Relaxed structures from a DFT study of gaseous Ti(NEt2)2; name: bis(diethylamido)titanium

They can include metastable forms and fragments. An ion may have rearranged or come apart. Learned potentials proposed many of the starting structures.

The neutral form of Ti(NEt2)2 (8 C, 20 H, 2 N and 1 Ti atoms, triplet), relaxed in ωB97X-D3(BJ):
31
pbc="F F F"
Ti -0.451 0.325 -0.717
C -3.373 1.828 0.99
C -2.856 0.61 0.221
N -1.647 -0.001 0.751
C -1.823 -0.669 2.019
C -0.548 -1.375 2.456
H -3.682 1.548 2.009
H -4.246 2.275 0.488
H -2.585 2.593 1.075
H -2.653 0.946 -0.833
H -3.67 -0.136 0.111
H -2.125 0.045 2.81
H -2.65 -1.407 1.943
H -0.703 -1.924 3.398
H -0.219 -2.092 1.687
H 0.263 -0.648 2.61
C 2.697 -0.172 0.961
C 2.747 0.004 -0.549
N 1.424 0.161 -1.106
C 1.402 0.437 -2.534
C 1.833 -0.72 -3.437
H 3.71 -0.242 1.386
H 2.18 0.679 1.434
H 2.15 -1.09 1.226
H 3.368 0.89 -0.8
H 3.268 -0.868 -0.993
H 0.353 0.714 -2.827
H 1.995 1.344 -2.778
H 2.889 -0.981 -3.266
H 1.723 -0.456 -4.502
H 1.226 -1.616 -3.231

The cation of Ti(NEt2)2 (8 C, 20 H, 2 N and 1 Ti atoms, charge +1, doublet), relaxed in ωB97X-D3(BJ):
31
pbc="F F F"
Ti 0.17 0.71 -0.268
C -0.251 3.194 0.076
C -1.493 2.566 0.721
N -1.422 1.113 0.606
C -2.549 0.385 1.168
C -2.417 -1.109 0.92
H -0.291 4.291 0.1
H -0.165 2.947 -1.008
H 0.687 2.933 0.612
H -2.396 2.951 0.214
H -1.548 2.876 1.779
H -2.608 0.591 2.252
H -3.486 0.764 0.721
H -3.248 -1.657 1.387
H -2.44 -1.331 -0.159
H -1.479 -1.501 1.346
C 1.069 -3.226 0.132
C 0.516 -2.297 -0.945
N 0.926 -0.905 -0.78
C 2.324 -0.612 -1.096
C 2.591 0.889 -0.922
H 0.746 -2.901 1.134
H 2.169 -3.262 0.121
H 0.705 -4.251 -0.029
H -0.583 -2.331 -0.937
H 0.831 -2.64 -1.947
H 3.007 -1.169 -0.434
H 2.556 -0.901 -2.136
H 2.016 1.516 -1.639
H 3.643 1.138 -1.115
H 2.422 1.232 0.126

The anion of Ti(NEt2)2 (8 C, 20 H, 2 N and 1 Ti atoms, charge -1, doublet), relaxed in ωB97X-D3(BJ):
31
pbc="F F F"
Ti -0.322 0.741 -0.576
C -2.726 2.24 1.981
C -2.616 1.375 0.718
N -1.664 0.284 0.791
C -2.076 -0.774 1.673
C -1.093 -1.937 1.671
H -3.077 1.655 2.847
H -3.435 3.073 1.828
H -1.74 2.663 2.234
H -2.319 2.046 -0.121
H -3.629 1.008 0.437
H -2.192 -0.423 2.723
H -3.085 -1.151 1.378
H -1.464 -2.773 2.29
H -0.931 -2.302 0.643
H -0.118 -1.618 2.068
C 2.448 -1.116 0.732
C 2.651 -0.522 -0.656
N 1.475 0.155 -1.132
C 1.66 0.791 -2.421
C 1.799 -0.165 -3.614
H 3.384 -1.558 1.116
H 2.109 -0.338 1.436
H 1.678 -1.901 0.706
H 3.516 0.182 -0.627
H 2.965 -1.343 -1.339
H 0.781 1.447 -2.62
H 2.53 1.488 -2.407
H 2.689 -0.809 -3.519
H 1.889 0.397 -4.561
H 0.913 -0.816 -3.678
